Relaxed structures from a DFT study of interstitial C near the interface of SiO2 on 4H-SiC(11-20)

They can include metastable forms and reference structures, such as a clean host or a free molecule. Learned potentials proposed many of the starting structures, and made any amorphous part.

A periodic cell (C81H4O57Si106), relaxed in r2SCAN:
248
Lattice="10.6618 0 0 0 10.0772 0 0.455 0.5969 26.1351" pbc="T T T"
C 8.095 2.12 0.507
Si 2.797 0.162 0.597
C 2.816 2.085 0.573
C 4.545 7.083 0.65
C 6.411 9.525 0.599
Si 8.11 0.217 0.692
Si 4.565 5.195 0.709
C 10.041 7.229 0.726
Si 6.336 7.63 0.651
C 1.077 9.521 0.731
Si 1.013 2.642 0.757
Si 6.322 2.73 0.758
C 0.926 4.538 0.765
C 6.33 4.602 0.803
Si 9.914 5.36 0.77
Si 1.167 7.677 0.873
Si 5.438 0.156 2.146
Si 9.013 2.737 2.122
Si 0.116 0.178 2.197
C 5.454 2.045 2.248
C 0.112 2.063 2.247
Si 3.691 2.675 2.174
C 3.678 4.558 2.229
C 7.26 7.115 2.211
Si 3.712 7.719 2.239
Si 9.037 7.779 2.218
C 3.669 9.623 2.163
C 9.003 9.666 2.205
C 9.02 4.628 2.255
Si 1.906 5.17 2.276
Si 7.24 5.231 2.296
C 1.975 7.04 2.357
Si 2.794 0.165 3.713
Si 8.109 0.202 3.732
C 2.792 2.062 3.729
C 8.124 2.097 3.707
C 1.024 9.616 3.725
C 6.339 9.628 3.713
Si 1.01 2.687 3.779
Si 6.341 2.686 3.776
C 1.013 4.568 3.806
C 6.341 4.577 3.804
Si 4.57 5.205 3.774
Si 9.906 5.221 3.791
C 4.602 7.101 3.769
C 9.908 7.12 3.768
Si 1.029 7.728 3.808
Si 6.365 7.746 3.754
C 3.667 9.602 5.245
C 9.025 9.63 5.239
Si 0.117 0.174 5.254
Si 5.452 0.175 5.299
C 0.122 2.066 5.302
C 5.46 2.07 5.327
Si 3.674 2.685 5.293
Si 9.021 2.707 5.27
C 3.682 4.581 5.316
C 9.013 4.592 5.318
Si 1.903 5.208 5.332
Si 7.24 5.226 5.317
C 1.907 7.101 5.34
C 7.242 7.115 5.297
Si 3.681 7.732 5.299
Si 9.016 7.743 5.297
Si 2.76 0.181 6.788
Si 8.216 0.179 6.789
C 2.764 2.082 6.83
C 8.152 2.078 6.826
Si 1 2.693 6.849
Si 6.381 2.728 6.835
C 9.893 7.113 6.845
Si 6.37 7.734 6.846
C 0.954 9.628 6.782
C 6.488 9.612 6.769
C 1.004 4.573 6.862
C 6.361 4.607 6.858
Si 4.576 5.214 6.853
Si 9.899 5.219 6.854
C 4.569 7.127 6.862
Si 1.005 7.742 6.852
C 4.272 10.101 7.887
Si 5.893 0.309 8.375
C 10.797 2.066 8.408
C 5.553 2.162 8.416
Si 3.697 2.663 8.371
Si 9.028 2.696 8.387
C 3.69 4.567 8.4
C 9.022 4.583 8.396
Si 1.888 5.171 8.404
Si 7.251 5.222 8.401
C 1.852 7.048 8.403
C 7.252 7.114 8.387
Si 3.617 7.615 8.416
Si 9.026 7.737 8.389
C 3.21 9.428 8.436
C 9.03 9.628 8.385
Si 10.803 10.248 8.375
C 2.801 2.024 9.914
C 8.151 2.074 9.945
Si 4.591 5.198 9.942
Si 9.913 5.205 9.934
C 4.596 7.099 9.919
C 9.905 7.099 9.936
Si 1.008 7.717 9.949
Si 6.377 7.734 9.921
Si 1.02 2.675 9.959
Si 6.388 2.734 9.979
C 1.026 4.559 9.96
C 6.377 4.606 9.958
C 0.944 9.61 9.98
C 6.428 9.626 9.97
Si 2.695 10.209 10.024
Si 8.193 10.253 9.964
Si 3.678 2.673 11.448
C 5.462 2.079 11.496
C 10.786 2.077 11.536
Si 9.021 2.699 11.488
C 3.7 4.557 11.475
C 9.04 4.585 11.477
Si 1.932 5.204 11.49
Si 7.266 5.225 11.49
C 1.929 7.102 11.474
C 7.279 7.116 11.463
Si 3.706 7.711 11.45
Si 9.051 7.735 11.484
C 3.692 9.603 11.491
C 9.019 9.621 11.508
Si 5.459 10.267 11.47
Si 10.77 10.256 11.524
C 2.749 2.035 12.937
C 4.65 7.036 12.921
C 8.094 2.051 13.016
C 6.384 4.576 13.04
Si 4.601 5.158 13.023
Si 9.958 5.234 12.993
C 9.959 7.115 13.026
Si 1.079 7.743 13.034
Si 6.384 7.745 12.975
C 1.012 9.62 13.044
C 6.305 9.636 13.014
Si 2.777 10.234 13.033
Si 8.084 10.231 13.024
Si 1.03 2.725 13.086
Si 6.341 2.693 13.063
C 1.089 4.622 13.069
Si 3.861 7.679 14.424
Si 3.576 2.596 14.463
Si 8.982 2.734 14.465
C 9.043 4.613 14.5
Si 7.292 5.303 14.519
C 7.266 7.163 14.52
C 3.727 9.521 14.52
C 8.994 9.56 14.502
Si 10.705 10.218 14.545
C 5.365 2.042 14.591
C 10.728 2.038 14.612
C 3.73 4.499 14.609
Si 1.997 5.326 14.621
C 2.079 7.206 14.554
Si 9.025 7.704 14.553
Si 5.454 10.223 14.611
H 8.508 9.933 15.411
H 2.874 2.08 15.653
O 0.965 5.052 15.848
O 4.764 7.256 15.757
O 3.068 9.467 15.847
O 5.471 2.697 15.906
O 6.441 5.007 15.882
Si 10.02 5.313 15.941
O 9.705 6.924 15.878
O 0.568 9.467 15.898
O 6.207 9.463 15.863
O 8.45 2.341 15.983
O 0.34 2.43 16.022
Si 4.991 4.291 16.012
Si 6.3 7.814 15.994
Si 1.786 8.4 15.988
Si 9.681 2.803 16.968
O 9.603 4.423 17.244
O 4.35 4.627 17.443
O 6.946 7.47 17.445
O 1.652 7.585 17.365
O 9.668 2.053 18.362
Si 7.167 8.114 18.929
Si 4.549 4.275 19
Si 1.728 7.78 18.964
O 8.609 8.869 18.977
O 5.857 9.048 19.148
O 3.308 8.025 19.223
O 3.985 2.809 19.284
O 6.119 4.305 19.358
O 0.632 8.911 19.362
O 3.713 10.424 19.619
Si 9.307 2.099 19.934
O 3.752 5.316 19.916
O 1.396 6.461 19.851
Si 4.407 9.015 19.859
Si 9.834 9.198 20.009
Si 3.292 1.736 20.242
O 1.7 1.979 20.244
O 7.754 2.431 20.174
O 7.198 7.074 20.158
O 9.687 0.648 20.486
O 10.161 3.199 20.745
Si 6.869 3.684 20.655
Si 2.464 5.693 20.81
Si 0.988 2.964 21.311
O 7.74 4.851 21.333
O 1.749 4.384 21.408
O 9.718 8.375 21.385
O 4.599 8.636 21.416
Si 7.173 6.334 21.597
O 5.788 3.247 21.749
O 3.706 1.778 21.8
O 3.012 6.606 22.035
O 5.652 6.338 22.163
Si 4.41 7.356 22.388
Si 4.989 2.202 22.665
O 8.103 6.987 22.746
O 1.009 2.283 22.79
Si 8.981 8.34 22.815
O 5.896 0.919 22.969
O 7.987 9.573 23.115
Si 7.188 0.658 23.907
O 8.069 2.026 23.913
O 4.421 7.884 23.909
O 4.528 2.895 24.036
O 10.035 3.771 24.034
O 10.129 8.271 23.959
Si 0.852 3.128 24.158
O 2.217 4.019 24.331
O 7.585 4.563 24.423
Si 8.636 3.304 24.733
Si 3.632 3.669 25.116
Si 3.959 8.352 25.372
Si 10.297 8.982 25.392
O 6.468 10.468 25.363
O 4.311 5.099 25.521
Si 7.762 5.797 25.493
O 7.444 7.421 25.456
O 0.965 9.955 25.503
O 3.863 9.992 25.456
O 9.144 10.118 25.505
O 0.75 2.453 25.63
H 6.005 2.883 25.733
O 9.372 5.652 25.667
O 2.47 7.744 25.692
H 1.908 5.533 26.031

A periodic cell (C81H4O57Si106), relaxed in r2SCAN:
248
Lattice="10.6618 0 0 0 10.0772 0 0.455 0.5969 26.1351" pbc="T T T"
C 8.071 2.098 0.505
Si 2.774 0.14 0.614
C 2.794 2.061 0.577
Si 6.304 7.607 0.645
C 6.385 9.503 0.599
Si 8.085 0.197 0.696
Si 0.988 2.615 0.749
C 0.898 4.511 0.749
Si 4.539 5.171 0.709
C 4.515 7.06 0.654
C 10.013 7.205 0.712
C 1.056 9.496 0.741
Si 6.298 2.707 0.755
C 6.303 4.578 0.797
Si 9.886 5.334 0.757
Si 1.14 7.651 0.847
Si 8.99 2.712 2.117
Si 5.415 0.134 2.151
Si 0.095 0.154 2.207
C 0.09 2.035 2.242
C 5.432 2.021 2.247
Si 3.668 2.65 2.179
C 3.652 4.533 2.229
C 8.993 4.603 2.241
C 7.226 7.092 2.203
Si 3.677 7.692 2.243
Si 9.004 7.753 2.203
C 3.642 9.598 2.19
C 8.981 9.641 2.209
Si 1.877 5.138 2.258
Si 7.214 5.207 2.289
C 1.944 7.007 2.323
Si 2.776 0.144 3.748
Si 8.095 0.181 3.74
C 2.773 2.039 3.74
C 8.104 2.071 3.703
C 9.869 7.096 3.746
Si 6.32 7.716 3.744
C 1.002 9.583 3.744
C 6.323 9.601 3.714
Si 0.987 2.653 3.775
Si 6.324 2.667 3.772
C 0.987 4.534 3.784
C 6.315 4.555 3.796
Si 4.543 5.182 3.775
Si 9.879 5.191 3.777
C 4.557 7.081 3.778
Si 0.992 7.697 3.758
Si 0.105 0.13 5.289
Si 5.449 0.152 5.288
C 0.102 2.002 5.294
C 5.452 2.049 5.319
Si 3.669 2.663 5.3
Si 8.999 2.672 5.271
C 3.668 4.561 5.324
C 8.987 4.557 5.298
Si 1.882 5.167 5.312
Si 7.214 5.193 5.314
C 1.869 7.072 5.27
C 7.185 7.088 5.275
Si 3.656 7.703 5.334
Si 8.932 7.72 5.254
C 3.67 9.588 5.299
C 8.981 9.607 5.28
Si 0.827 7.687 6.693
Si 8.13 0.172 6.837
C 2.792 2.025 6.849
C 8.132 2.067 6.837
Si 0.991 2.609 6.826
C 0.961 4.447 6.781
Si 9.883 5.179 6.825
C 9.767 7.082 6.769
Si 6.366 7.723 6.843
C 6.357 9.612 6.834
Si 6.357 2.691 6.853
C 6.356 4.58 6.864
Si 4.572 5.205 6.864
C 4.583 7.103 6.886
C 0.998 9.567 6.863
Si 2.799 10.198 6.856
C 1.745 6.724 7.881
Si 1.951 5.004 8.255
Si 5.511 0.192 8.394
C 5.5 2.071 8.407
C 10.798 2.061 8.41
Si 3.717 2.661 8.389
Si 9.031 2.702 8.387
C 3.747 4.54 8.408
C 9.039 4.593 8.391
Si 7.264 5.217 8.398
C 7.271 7.113 8.394
Si 9.035 7.74 8.372
C 3.737 9.649 8.412
C 9.021 9.627 8.385
Si 10.789 10.255 8.413
Si 3.95 7.774 8.522
C 2.23 7.473 8.885
C 2.82 2.083 9.928
C 8.157 2.09 9.941
C 1.079 4.59 9.903
C 6.403 4.589 9.95
Si 4.632 5.212 9.949
Si 9.977 5.247 9.901
C 9.982 7.158 9.914
C 6.391 9.641 9.944
Si 8.159 10.275 9.94
Si 1.037 2.702 9.961
Si 6.381 2.708 9.953
C 4.76 7.1 10.018
Si 6.475 7.749 9.971
C 1.003 9.769 10.013
Si 2.821 10.282 9.954
Si 1.019 7.935 10.116
Si 10.794 0.276 11.543
C 5.477 2.097 11.5
Si 3.7 2.715 11.456
Si 9.035 2.744 11.478
C 3.731 4.6 11.48
C 9.085 4.628 11.453
Si 1.964 5.248 11.462
Si 7.308 5.24 11.476
C 1.971 7.148 11.532
C 7.364 7.136 11.491
Si 3.764 7.739 11.476
Si 9.109 7.776 11.489
C 3.713 9.63 11.485
C 9.042 9.665 11.486
Si 5.48 10.281 11.48
C 10.798 2.151 11.555
C 2.769 2.072 12.938
C 8.119 2.089 13.011
C 6.419 4.607 13.033
Si 4.636 5.195 13.026
Si 9.993 5.272 12.981
C 4.696 7.071 12.95
C 10.005 7.155 13.034
Si 6.432 7.773 12.986
C 6.34 9.664 13.017
Si 2.8 10.27 13.024
Si 8.116 10.268 13.016
Si 6.365 2.725 13.058
Si 1.055 2.778 13.094
C 1.124 4.668 13.055
Si 1.115 7.786 13.078
C 1.032 9.666 13.054
Si 3.898 7.717 14.444
Si 3.603 2.629 14.462
Si 9.008 2.774 14.458
C 9.075 4.651 14.49
Si 7.324 5.336 14.516
C 7.303 7.196 14.532
C 3.757 9.559 14.518
C 9.024 9.599 14.5
C 5.392 2.075 14.589
C 10.753 2.08 14.619
C 3.762 4.533 14.608
Si 2.031 5.364 14.616
C 2.117 7.245 14.582
Si 9.06 7.741 14.557
Si 5.486 10.257 14.612
Si 10.733 10.262 14.557
H 8.526 9.971 15.403
H 2.902 2.117 15.655
O 0.995 5.075 15.837
O 4.795 7.297 15.779
O 3.094 9.518 15.846
O 5.5 2.727 15.905
O 6.47 5.037 15.878
Si 10.052 5.345 15.934
O 9.745 6.958 15.878
O 0.594 9.506 15.909
O 6.239 9.499 15.867
O 8.466 2.385 15.974
O 0.356 2.463 16.034
Si 5.02 4.32 16.01
Si 6.333 7.85 16.001
Si 1.818 8.446 16.003
Si 9.691 2.839 16.967
O 9.627 4.461 17.239
O 4.377 4.649 17.442
O 1.679 7.626 17.376
O 6.973 7.499 17.452
O 9.655 2.083 18.358
Si 7.183 8.134 18.939
Si 4.559 4.273 18.995
Si 1.746 7.791 18.976
O 8.622 8.892 18.986
O 3.327 8.014 19.247
O 5.87 9.062 19.165
O 4.003 2.799 19.259
O 6.125 4.304 19.368
O 0.652 8.921 19.383
O 3.7 10.419 19.617
O 1.403 6.462 19.846
Si 9.309 2.113 19.932
O 3.75 5.297 19.92
Si 4.417 9.022 19.87
Si 9.85 9.215 20.016
Si 3.293 1.743 20.224
O 1.703 2.006 20.224
O 7.754 2.424 20.19
O 7.214 7.081 20.157
O 9.712 0.668 20.483
O 10.161 3.219 20.738
Si 6.869 3.679 20.665
Si 2.466 5.694 20.81
Si 0.987 2.976 21.303
O 7.742 4.848 21.335
O 1.744 4.395 21.422
O 9.717 8.389 21.387
O 4.608 8.652 21.431
Si 7.178 6.333 21.591
O 3.7 1.787 21.784
O 5.79 3.246 21.763
O 3.018 6.614 22.029
O 5.655 6.343 22.155
Si 4.416 7.361 22.387
Si 4.979 2.197 22.662
O 8.109 6.977 22.743
O 0.998 2.276 22.774
Si 8.973 8.337 22.812
O 5.877 0.907 22.968
O 7.966 9.557 23.116
Si 7.166 0.642 23.907
O 8.052 2.006 23.911
O 4.424 7.877 23.913
O 4.51 2.875 24.038
O 10.016 3.749 24.033
O 10.121 8.268 23.953
Si 0.833 3.107 24.15
O 2.199 3.996 24.331
O 7.558 4.538 24.417
Si 8.616 3.284 24.73
Si 3.611 3.645 25.117
O 7.41 7.399 25.449
Si 3.94 8.334 25.372
Si 10.273 8.967 25.391
O 6.446 10.454 25.364
O 4.285 5.077 25.522
Si 7.732 5.775 25.485
O 0.94 9.94 25.513
O 3.849 9.973 25.477
O 9.118 10.1 25.508
O 0.732 2.424 25.62
H 5.982 2.859 25.73
O 9.342 5.632 25.655
O 2.443 7.729 25.663
H 1.877 5.503 26.011

A periodic cell (C81H4O57Si106), relaxed in r2SCAN:
248
Lattice="10.6618 0 0 0 10.0772 0 0.455 0.5969 26.1351" pbc="T T T"
C 8.107 2.121 0.51
Si 2.807 0.162 0.61
C 2.828 2.083 0.577
C 6.421 9.526 0.602
Si 8.122 0.219 0.699
Si 4.577 5.193 0.71
C 4.554 7.082 0.653
C 10.052 7.229 0.73
Si 6.346 7.63 0.652
C 1.089 9.519 0.74
Si 1.024 2.641 0.754
Si 6.334 2.731 0.757
C 0.939 4.538 0.763
C 6.342 4.602 0.805
Si 9.925 5.359 0.774
Si 1.176 7.675 0.88
Si 5.45 0.157 2.15
Si 9.025 2.738 2.124
Si 0.129 0.177 2.205
C 5.466 2.044 2.247
C 0.124 2.062 2.244
Si 3.702 2.674 2.176
C 3.691 4.557 2.231
C 7.27 7.114 2.212
Si 3.72 7.718 2.243
Si 9.047 7.779 2.221
C 3.677 9.622 2.185
C 9.015 9.667 2.215
C 9.034 4.629 2.258
Si 1.918 5.168 2.274
Si 7.255 5.229 2.298
C 1.984 7.038 2.366
Si 2.804 0.17 3.738
Si 8.125 0.208 3.743
C 2.8 2.063 3.733
C 8.136 2.1 3.707
C 1.031 9.608 3.743
C 6.357 9.622 3.712
Si 1.017 2.69 3.773
Si 6.357 2.69 3.772
C 1.026 4.572 3.801
C 6.359 4.579 3.806
Si 4.588 5.204 3.774
Si 9.915 5.22 3.803
C 4.606 7.103 3.771
C 9.912 7.123 3.771
Si 1.034 7.719 3.817
Si 6.374 7.737 3.754
Si 0.116 0.189 5.258
Si 5.472 0.169 5.278
C 0.116 2.048 5.276
C 5.477 2.063 5.311
Si 3.698 2.685 5.285
Si 9.023 2.715 5.28
C 3.703 4.577 5.311
C 9.04 4.599 5.338
Si 1.924 5.187 5.333
Si 7.262 5.213 5.331
C 7.244 7.108 5.297
Si 3.694 7.72 5.309
Si 9.003 7.749 5.293
C 3.695 9.608 5.284
C 9.006 9.636 5.28
C 1.906 7.103 5.372
Si 2.817 0.173 6.824
Si 8.138 0.182 6.832
C 2.82 2.047 6.827
C 8.148 2.077 6.832
Si 1.013 2.601 6.816
Si 6.374 2.693 6.849
C 1.031 4.438 6.79
C 4.583 7.094 6.846
C 9.888 7.141 6.827
Si 6.366 7.726 6.839
Si 0.949 7.852 6.81
C 6.364 9.613 6.824
C 1.006 9.703 6.807
C 6.374 4.582 6.863
Si 4.593 5.192 6.854
Si 9.974 5.234 6.89
C 5.519 2.046 8.395
C 10.797 2.06 8.408
Si 3.746 2.611 8.377
Si 9.031 2.706 8.387
C 3.777 4.478 8.392
C 9.051 4.595 8.395
Si 1.957 4.725 8.41
Si 7.27 5.212 8.398
C 1.311 6.297 8.406
C 7.25 7.106 8.382
C 1.909 7.524 8.401
Si 9.021 7.74 8.391
Si 3.763 7.797 8.378
C 9.015 9.627 8.383
C 3.725 9.663 8.378
Si 5.502 10.254 8.379
Si 10.784 10.267 8.393
C 2.812 2.043 9.914
C 8.142 2.075 9.934
Si 6.369 2.693 9.947
C 6.38 4.581 9.941
Si 4.599 5.19 9.931
Si 9.982 5.236 9.899
C 4.587 7.091 9.901
Si 6.371 7.725 9.923
C 6.357 9.615 9.929
Si 2.808 10.248 9.933
Si 8.133 10.256 9.932
Si 1.007 2.602 10.006
C 1.036 4.439 10.034
C 9.894 7.142 9.956
Si 0.95 7.855 9.997
C 0.997 9.709 9.981
Si 3.68 2.681 11.447
C 1.911 7.107 11.442
Si 3.697 7.708 11.433
C 5.457 2.069 11.489
Si 9.008 2.713 11.48
C 3.711 4.565 11.472
C 9.056 4.599 11.453
Si 1.939 5.193 11.49
Si 7.276 5.212 11.473
C 7.267 7.108 11.46
Si 9.026 7.751 11.491
C 3.682 9.597 11.467
C 8.997 9.634 11.481
Si 5.449 10.252 11.467
Si 10.762 10.279 11.532
C 10.759 2.069 11.572
C 2.74 2.038 12.926
C 4.64 7.039 12.91
C 8.085 2.06 13.012
C 6.386 4.577 13.03
Si 4.606 5.163 13.018
Si 9.953 5.239 12.979
C 9.948 7.122 13.023
Si 1.069 7.742 13.025
Si 6.376 7.743 12.969
C 1 9.618 13.039
C 6.303 9.635 13.005
Si 2.766 10.234 13.004
Si 8.079 10.241 13.011
Si 1.023 2.734 13.094
Si 6.335 2.695 13.054
C 1.089 4.632 13.073
Si 3.854 7.683 14.412
Si 3.57 2.598 14.454
Si 8.977 2.741 14.46
C 9.043 4.619 14.493
Si 7.291 5.304 14.511
C 2.073 7.209 14.544
C 7.259 7.165 14.515
Si 9.018 7.71 14.55
C 3.72 9.525 14.496
C 8.985 9.567 14.491
Si 10.698 10.222 14.543
C 5.357 2.043 14.582
C 10.724 2.042 14.616
C 3.729 4.502 14.604
Si 1.994 5.33 14.62
Si 5.446 10.225 14.598
H 8.495 9.944 15.397
H 2.867 2.085 15.645
O 4.755 7.262 15.748
O 0.963 5.06 15.85
O 3.053 9.482 15.821
O 5.469 2.696 15.898
O 6.439 5.008 15.874
Si 10.016 5.319 15.935
O 9.698 6.93 15.875
O 0.555 9.465 15.896
O 6.195 9.467 15.855
O 8.444 2.349 15.979
O 0.333 2.432 16.026
Si 4.99 4.289 16.005
Si 6.291 7.819 15.987
Si 1.78 8.407 15.976
Si 9.673 2.811 16.965
O 9.596 4.431 17.239
O 4.356 4.623 17.441
O 6.937 7.479 17.441
O 1.662 7.594 17.357
O 9.659 2.063 18.361
Si 7.168 8.12 18.925
Si 4.557 4.273 18.997
Si 1.736 7.783 18.956
O 8.613 8.869 18.974
O 3.317 8.019 19.221
O 5.862 9.058 19.153
O 4.008 2.801 19.282
O 6.125 4.313 19.362
O 0.639 8.912 19.357
O 3.7 10.419 19.616
O 1.402 6.463 19.843
Si 9.307 2.102 19.934
O 3.751 5.306 19.915
Si 4.409 9.017 19.857
Si 9.841 9.2 20.004
Si 3.3 1.737 20.239
O 1.71 1.995 20.24
O 7.756 2.433 20.184
O 7.201 7.08 20.155
O 9.693 0.65 20.479
O 10.164 3.199 20.747
Si 6.873 3.69 20.659
Si 2.466 5.697 20.806
Si 0.992 2.972 21.31
O 7.745 4.857 21.335
O 1.744 4.395 21.414
O 9.728 8.38 21.383
O 4.6 8.644 21.417
Si 7.179 6.342 21.595
O 3.717 1.773 21.797
O 5.793 3.256 21.757
O 3.018 6.61 22.031
O 5.658 6.348 22.165
Si 4.414 7.362 22.387
Si 4.998 2.202 22.664
O 8.111 6.994 22.744
O 1.019 2.286 22.787
Si 8.993 8.344 22.814
O 5.91 0.921 22.97
O 8.001 9.577 23.12
Si 7.2 0.662 23.909
O 8.084 2.027 23.916
O 4.421 7.888 23.91
O 4.535 2.885 24.04
O 10.049 3.774 24.038
O 10.14 8.275 23.96
Si 0.865 3.129 24.156
O 2.23 4.019 24.332
O 7.597 4.563 24.425
Si 8.65 3.305 24.734
Si 3.643 3.666 25.117
Si 3.968 8.352 25.376
Si 10.309 8.981 25.396
O 6.481 10.472 25.367
O 4.325 5.095 25.523
Si 7.773 5.798 25.494
O 7.453 7.422 25.457
O 0.978 9.954 25.512
O 3.878 9.991 25.473
O 9.157 10.118 25.515
O 0.765 2.45 25.627
H 6.019 2.886 25.731
O 9.383 5.655 25.671
O 2.48 7.743 25.701
H 1.917 5.532 26.027

A periodic cell (C81H4O57Si106), relaxed in r2SCAN:
248
Lattice="10.6618 0 0 0 10.0772 0 0.455 0.5969 26.1351" pbc="T T T"
C 8.104 2.118 0.511
Si 2.802 0.164 0.609
C 2.824 2.086 0.579
C 6.415 9.527 0.6
Si 8.121 0.216 0.698
Si 4.567 5.198 0.711
C 4.546 7.087 0.655
C 10.047 7.225 0.732
Si 6.338 7.63 0.652
Si 1.02 2.64 0.762
Si 6.33 2.731 0.757
C 0.93 4.536 0.77
C 6.333 4.602 0.803
Si 9.918 5.356 0.774
C 1.09 9.517 0.751
Si 1.172 7.673 0.879
Si 5.442 0.158 2.14
Si 9.023 2.732 2.124
Si 0.135 0.173 2.221
C 5.461 2.047 2.248
Si 3.698 2.681 2.176
C 3.681 4.563 2.231
C 7.265 7.112 2.209
Si 3.71 7.723 2.247
Si 9.042 7.772 2.226
C 3.665 9.628 2.184
C 9.026 9.66 2.208
C 0.123 2.056 2.254
C 9.024 4.623 2.257
Si 1.905 5.169 2.282
Si 7.247 5.23 2.295
C 1.973 7.041 2.365
Si 2.813 0.191 3.745
Si 8.119 0.193 3.719
C 2.8 2.08 3.74
C 8.137 2.085 3.705
C 6.378 9.617 3.675
Si 1.013 2.685 3.784
Si 6.361 2.697 3.767
C 1.008 4.555 3.807
C 6.345 4.583 3.801
Si 4.575 5.222 3.77
Si 9.902 5.209 3.801
C 4.6 7.115 3.772
C 9.9 7.113 3.78
Si 1.021 7.713 3.826
Si 6.371 7.734 3.753
C 1.026 9.616 3.792
Si 5.545 0.181 5.236
C 3.811 9.639 5.213
Si 10.681 0.195 5.263
C 0.131 2.061 5.319
C 5.489 2.075 5.306
Si 3.715 2.73 5.272
Si 9.01 2.691 5.285
C 3.692 4.602 5.308
C 9.003 4.562 5.319
Si 1.9 5.192 5.33
Si 7.232 5.211 5.332
C 1.896 7.068 5.326
C 7.23 7.106 5.306
Si 3.675 7.742 5.318
Si 9.008 7.711 5.326
C 8.946 9.616 5.271
Si 8.116 0.172 6.847
Si 3.233 0.329 6.828
C 2.862 2.135 6.837
C 8.133 2.066 6.842
C 4.564 7.121 6.848
Si 6.345 7.734 6.848
C 6.354 9.626 6.836
Si 1.031 2.66 6.869
Si 6.36 2.7 6.859
C 1.017 4.551 6.877
C 6.346 4.586 6.87
Si 4.57 5.227 6.859
Si 9.879 5.165 6.867
C 9.858 7.015 6.859
Si 1 7.661 6.879
C 1.902 9.325 6.853
C 0.537 9.491 6.866
C 5.483 2.08 8.411
C 10.788 2.064 8.424
Si 3.709 2.73 8.404
Si 9.005 2.688 8.403
C 3.693 4.601 8.409
C 9.004 4.559 8.414
Si 1.901 5.195 8.425
Si 7.234 5.211 8.408
C 1.894 7.073 8.436
C 7.225 7.103 8.394
Si 3.666 7.745 8.376
Si 9.006 7.706 8.389
C 8.938 9.608 8.424
Si 5.534 10.261 8.432
Si 10.669 0.193 8.459
C 3.794 9.644 8.459
C 2.791 2.078 9.915
C 8.12 2.062 9.95
Si 4.578 5.226 9.948
Si 9.906 5.205 9.939
C 4.575 7.114 9.914
C 9.904 7.101 9.936
Si 1.014 7.723 9.944
Si 6.353 7.729 9.935
C 1.006 9.627 9.925
Si 2.797 10.267 9.931
Si 1.011 2.693 9.973
Si 6.35 2.7 9.964
C 1.018 4.569 9.966
C 6.353 4.586 9.955
C 6.357 9.618 9.975
Si 8.106 10.244 9.97
Si 3.691 7.721 11.445
C 5.441 2.074 11.502
C 10.772 2.08 11.534
Si 3.665 2.691 11.457
Si 9.002 2.694 11.486
C 3.689 4.572 11.481
C 9.028 4.581 11.478
Si 1.92 5.215 11.497
Si 7.251 5.213 11.486
C 1.915 7.111 11.48
C 7.27 7.108 11.464
Si 9.042 7.735 11.479
C 3.663 9.613 11.479
C 9.011 9.622 11.486
Si 5.431 10.258 11.488
Si 10.784 10.259 11.497
C 2.732 2.041 12.936
C 4.639 7.044 12.92
C 8.08 2.051 13.017
C 6.371 4.576 13.042
Si 4.59 5.167 13.026
Si 9.943 5.234 12.994
C 9.945 7.116 13.026
Si 1.065 7.746 13.034
Si 6.375 7.744 12.976
C 0.995 9.623 13.033
C 6.298 9.635 13.017
Si 2.759 10.238 13.017
Si 8.08 10.23 13.016
Si 1.014 2.73 13.086
Si 6.326 2.693 13.063
C 1.074 4.626 13.072
Si 3.849 7.685 14.421
Si 3.562 2.599 14.463
Si 8.968 2.735 14.466
C 9.03 4.614 14.503
Si 7.279 5.304 14.52
C 7.254 7.164 14.522
C 3.714 9.527 14.509
C 8.981 9.561 14.497
Si 10.691 10.221 14.537
C 5.35 2.043 14.592
C 10.713 2.04 14.61
C 3.718 4.503 14.612
Si 1.984 5.33 14.623
C 2.067 7.21 14.554
Si 9.013 7.705 14.552
Si 5.443 10.225 14.611
H 8.492 9.937 15.403
H 2.86 2.084 15.654
O 4.75 7.262 15.757
O 3.054 9.478 15.837
O 5.46 2.699 15.906
O 6.428 5.01 15.884
O 0.953 5.057 15.852
Si 10.007 5.315 15.942
O 9.693 6.926 15.879
O 0.556 9.47 15.889
O 6.192 9.466 15.867
O 8.439 2.342 15.986
O 0.328 2.432 16.02
Si 4.979 4.292 16.013
Si 6.287 7.817 15.995
Si 1.777 8.407 15.984
Si 9.671 2.804 16.967
O 9.591 4.425 17.245
O 4.343 4.627 17.447
O 6.936 7.475 17.447
O 1.648 7.597 17.365
O 9.665 2.056 18.363
Si 7.166 8.119 18.93
Si 4.55 4.277 19.003
Si 1.731 7.786 18.963
O 8.611 8.868 18.979
O 3.312 8.025 19.222
O 5.86 9.057 19.154
O 3.999 2.806 19.291
O 6.119 4.316 19.363
O 0.636 8.918 19.366
O 3.704 10.423 19.625
Si 9.305 2.101 19.934
O 3.748 5.313 19.922
O 1.398 6.468 19.853
Si 4.408 9.018 19.86
Si 9.836 9.201 20.01
Si 3.296 1.738 20.247
O 1.704 1.99 20.247
O 7.753 2.436 20.176
O 7.197 7.081 20.162
O 9.684 0.65 20.487
O 10.16 3.199 20.749
Si 6.87 3.691 20.657
Si 2.462 5.698 20.814
Si 0.987 2.971 21.314
O 7.742 4.856 21.336
O 1.741 4.394 21.417
O 9.726 8.378 21.387
O 4.599 8.639 21.418
Si 7.176 6.34 21.6
O 3.711 1.778 21.805
O 5.791 3.254 21.754
O 3.015 6.609 22.039
O 5.657 6.345 22.172
Si 4.413 7.361 22.391
Si 4.996 2.204 22.667
O 8.111 6.99 22.749
O 1.012 2.286 22.792
Si 8.991 8.342 22.818
O 5.906 0.923 22.971
O 7.996 9.574 23.117
Si 7.198 0.66 23.908
O 8.082 2.026 23.916
O 4.421 7.892 23.912
O 4.535 2.893 24.041
O 10.044 3.775 24.042
O 10.138 8.275 23.964
Si 0.859 3.129 24.161
O 2.225 4.019 24.335
O 7.591 4.561 24.426
Si 8.645 3.304 24.735
Si 3.638 3.669 25.118
Si 3.963 8.356 25.376
Si 10.301 8.979 25.402
O 6.478 10.471 25.365
O 4.316 5.1 25.523
Si 7.765 5.798 25.494
O 7.443 7.422 25.456
O 0.961 9.962 25.53
O 3.873 9.996 25.47
O 9.143 10.112 25.51
O 0.759 2.452 25.634
H 6.015 2.881 25.731
O 9.374 5.655 25.671
O 2.472 7.748 25.694
H 1.913 5.53 26.035
